Relaxed structures: R-3m RbTmS2(0001) on P63mc InN(10-10)

6 cells of RbTmS2(0001) on 4 of InN(10-10), with [1-100] along [1-210]; the film is strained by +2.7% and −4.2% in the plane and +0.4% along its normal. The learned potential PET-MAD placed the film on the substrate, for up to three pairs of terminations. DFT then relaxed up to 6 Å on each side of the interface, with the rest of the substrate held and the rest of the film rigid, and the same atoms of each slab alone.

The interface (64 In, 64 N, 18 Rb, 36 S and 18 Tm atoms), relaxed in r2SCAN+rVV10:
200
Lattice="7.0808 0 0 0 11.4461 0 0 0 61.44" pbc="T T F"
N 1.769 3.538 6.852
N 5.309 3.538 6.852
N 1.769 9.261 6.852
N 5.309 9.261 6.852
In 1.768 5.551 7.141
In 5.309 5.551 7.141
In 1.768 11.274 7.141
In 5.309 11.274 7.141
In 0 2.881 7.783
In 3.54 2.881 7.783
In 0 8.604 7.783
In 3.54 8.604 7.783
N 3.539 0.724 7.867
N 7.079 0.724 7.867
N 3.539 6.447 7.867
N 7.079 6.447 7.867
N -0.001 3.559 9.9
N 3.54 3.559 9.9
N -0.001 9.282 9.9
N 3.54 9.282 9.9
In 3.539 5.714 9.968
In 7.08 5.714 9.968
In 3.539 11.437 9.968
In 7.08 11.437 9.968
N 1.769 0.715 10.928
N 5.309 0.715 10.928
In 1.77 2.888 10.918
In 5.31 2.888 10.918
N 1.769 6.438 10.928
N 5.309 6.438 10.928
In 1.77 8.611 10.918
In 5.31 8.611 10.918
In 1.77 0.011 12.973
In 5.311 0.011 12.973
N 1.77 3.566 12.973
N 5.311 3.566 12.973
In 1.77 5.734 12.973
In 5.311 5.734 12.973
N 1.77 9.289 12.973
N 5.311 9.289 12.973
N 0 0.705 13.995
N 3.54 0.705 13.995
In 0 2.872 13.995
In 3.54 2.872 13.995
N 0 6.428 13.995
N 3.54 6.428 13.995
In 0 8.595 13.995
In 3.54 8.595 13.995
In 0 0.011 16.039
In 3.54 0.011 16.039
N 0 3.566 16.039
N 3.54 3.566 16.039
In 0 5.734 16.039
In 3.54 5.734 16.039
N 0 9.289 16.039
N 3.54 9.289 16.039
N 1.77 0.705 17.061
N 5.311 0.705 17.061
In 1.77 2.872 17.061
In 5.311 2.872 17.061
N 1.77 6.428 17.061
N 5.311 6.428 17.061
In 1.77 8.595 17.061
In 5.311 8.595 17.061
In 1.77 0.011 19.105
In 5.311 0.011 19.105
N 1.77 3.566 19.105
N 5.311 3.566 19.105
In 1.77 5.734 19.105
In 5.311 5.734 19.105
N 1.77 9.289 19.105
N 5.311 9.289 19.105
N 0 0.705 20.128
N 3.54 0.705 20.128
In 0 2.872 20.128
In 3.54 2.872 20.128
N 0 6.428 20.128
N 3.54 6.428 20.128
In 0 8.595 20.128
In 3.54 8.595 20.128
In 0 0.011 22.172
In 3.54 0.011 22.172
N 0 3.566 22.172
N 3.54 3.566 22.172
In 0 5.734 22.172
In 3.54 5.734 22.172
N 0 9.289 22.172
N 3.54 9.289 22.172
N 1.77 0.705 23.194
N 5.311 0.705 23.194
In 1.77 2.872 23.194
In 5.311 2.872 23.194
N 1.77 6.428 23.194
N 5.311 6.428 23.194
In 1.77 8.595 23.194
In 5.311 8.595 23.194
In 1.781 0.023 25.248
In 5.297 0.023 25.249
N 1.769 3.571 25.243
N 5.308 3.57 25.244
N 1.769 9.296 25.238
N 5.308 9.296 25.238
In 1.782 5.742 25.253
In 5.297 5.742 25.253
N 7.08 0.695 26.249
In 3.538 2.848 26.213
In -0.001 2.854 26.214
In 3.538 8.564 26.194
In 7.08 8.571 26.197
N 3.539 0.688 26.303
N 3.539 6.404 26.318
N 7.08 6.413 26.26
N 3.535 3.561 28.311
N 7.079 3.561 28.33
In 7.079 5.724 28.345
N 3.536 9.291 28.281
N 7.078 9.276 28.306
In 7.078 11.437 28.324
In 3.536 11.443 28.429
In 3.538 5.714 28.457
In 1.786 8.386 29.03
In 5.287 8.385 29.021
In 1.78 2.662 29.074
In 5.294 2.663 29.062
N 1.736 0.629 29.361
N 5.337 0.631 29.357
N 1.736 6.362 29.391
N 5.34 6.363 29.392
Rb 7.044 0.58 32.017
Rb 7.041 4.622 32.033
Rb 7.023 8.181 32.179
S 4.753 0.624 34.238
S 1.188 2.558 34.189
S 4.758 4.46 34.232
S 1.185 10.153 34.245
S 1.186 6.359 34.288
S 4.741 8.258 34.264
Tm 2.439 0.639 35.622
Tm 2.443 4.436 35.646
Tm 5.949 2.538 35.671
Tm 5.934 6.349 35.736
Tm 2.434 8.269 35.683
Tm 5.939 10.178 35.711
S 3.618 2.535 37.143
S 0.107 0.642 37.152
S 0.1 4.432 37.168
S 3.608 6.346 37.174
S 0.09 8.268 37.187
S 3.609 10.185 37.164
Rb 4.875 0.632 39.513
Rb 1.335 2.539 39.513
Rb 4.875 4.447 39.513
Rb 1.335 6.355 39.513
Rb 4.875 8.262 39.513
Rb 1.335 10.17 39.513
S 2.489 0.632 41.864
S 6.03 2.54 41.864
S 2.489 4.447 41.864
S 6.03 6.355 41.864
S 2.489 8.263 41.864
S 6.03 10.171 41.864
Tm 0.155 0.632 43.332
Tm 3.696 2.54 43.332
Tm 0.155 4.447 43.332
Tm 3.696 6.355 43.332
Tm 0.155 8.263 43.332
Tm 3.696 10.17 43.332
S 4.9 0.632 44.8
S 1.359 2.539 44.8
S 4.9 4.447 44.8
S 1.359 6.355 44.8
S 4.9 8.262 44.8
S 1.359 10.17 44.8
Rb 2.515 0.632 47.151
Rb 6.056 2.539 47.151
Rb 2.515 4.447 47.151
Rb 6.056 6.355 47.151
Rb 2.515 8.262 47.151
Rb 6.056 10.17 47.151
S 0.202 0.632 49.474
S 3.775 2.54 49.474
S 0.202 4.448 49.474
S 3.775 6.356 49.474
S 0.202 8.263 49.474
S 3.775 10.171 49.474
Tm 4.95 0.629 51.028
Tm 1.45 2.537 50.967
Tm 4.95 4.445 51.028
Tm 1.45 6.352 50.967
Tm 4.95 8.26 51.028
Tm 1.45 10.167 50.967
S 2.639 0.632 52.49
S 6.196 2.539 52.511
S 2.639 4.447 52.49
S 6.196 6.354 52.511
S 2.639 8.262 52.49
S 6.196 10.17 52.511
Rb 0.373 0.63 54.578
Rb 0.373 4.446 54.578
Rb 0.373 8.261 54.578

The strained slab of R-3m RbTmS2(0001) alone (18 Rb, 36 S and 18 Tm atoms), relaxed in r2SCAN+rVV10:
72
Lattice="7.0808 0 0 0 11.4461 0 0 0 35.84" pbc="T T F"
Rb 7.021 0.621 6.789
Rb 7.021 4.436 6.789
Rb 7.021 8.252 6.789
S 4.75 0.621 8.823
S 1.202 2.529 8.808
S 4.75 4.437 8.823
S 1.202 6.344 8.808
S 4.75 8.252 8.823
S 1.202 10.16 8.808
Tm 2.445 0.621 10.253
Tm 5.935 2.529 10.308
Tm 2.445 4.437 10.253
Tm 5.935 6.344 10.308
Tm 2.445 8.252 10.253
Tm 5.935 10.159 10.308
S 0.103 0.621 11.745
S 3.613 2.529 11.746
S 0.103 4.437 11.745
S 3.613 6.344 11.746
S 0.103 8.252 11.745
S 3.613 10.16 11.746
Rb 4.877 0.621 14.102
Rb 1.336 2.529 14.102
Rb 4.877 4.436 14.102
Rb 1.336 6.344 14.102
Rb 4.877 8.252 14.102
Rb 1.336 10.159 14.102
S 2.491 0.622 16.453
S 6.031 2.529 16.453
S 2.491 4.437 16.453
S 6.031 6.344 16.453
S 2.491 8.252 16.453
S 6.031 10.16 16.453
Tm 0.156 0.621 17.921
Tm 3.697 2.529 17.921
Tm 0.156 4.437 17.921
Tm 3.697 6.344 17.921
Tm 0.156 8.252 17.921
Tm 3.697 10.16 17.921
S 4.901 0.621 19.389
S 1.361 2.529 19.389
S 4.901 4.436 19.389
S 1.361 6.344 19.389
S 4.901 8.252 19.389
S 1.361 10.159 19.389
Rb 2.517 0.621 21.74
Rb 6.057 2.529 21.74
Rb 2.517 4.436 21.74
Rb 6.057 6.344 21.74
Rb 2.517 8.252 21.74
Rb 6.057 10.159 21.74
S 0.203 0.622 24.063
S 3.777 2.53 24.064
S 0.203 4.437 24.063
S 3.777 6.345 24.064
S 0.203 8.252 24.063
S 3.777 10.16 24.064
Tm 4.951 0.619 25.617
Tm 1.452 2.526 25.556
Tm 4.951 4.434 25.617
Tm 1.452 6.341 25.556
Tm 4.951 8.249 25.617
Tm 1.452 10.157 25.556
S 2.64 0.621 27.079
S 6.198 2.529 27.101
S 2.64 4.436 27.079
S 6.198 6.344 27.101
S 2.64 8.252 27.079
S 6.198 10.159 27.101
Rb 0.374 0.62 29.167
Rb 0.374 4.435 29.167
Rb 0.374 8.251 29.167
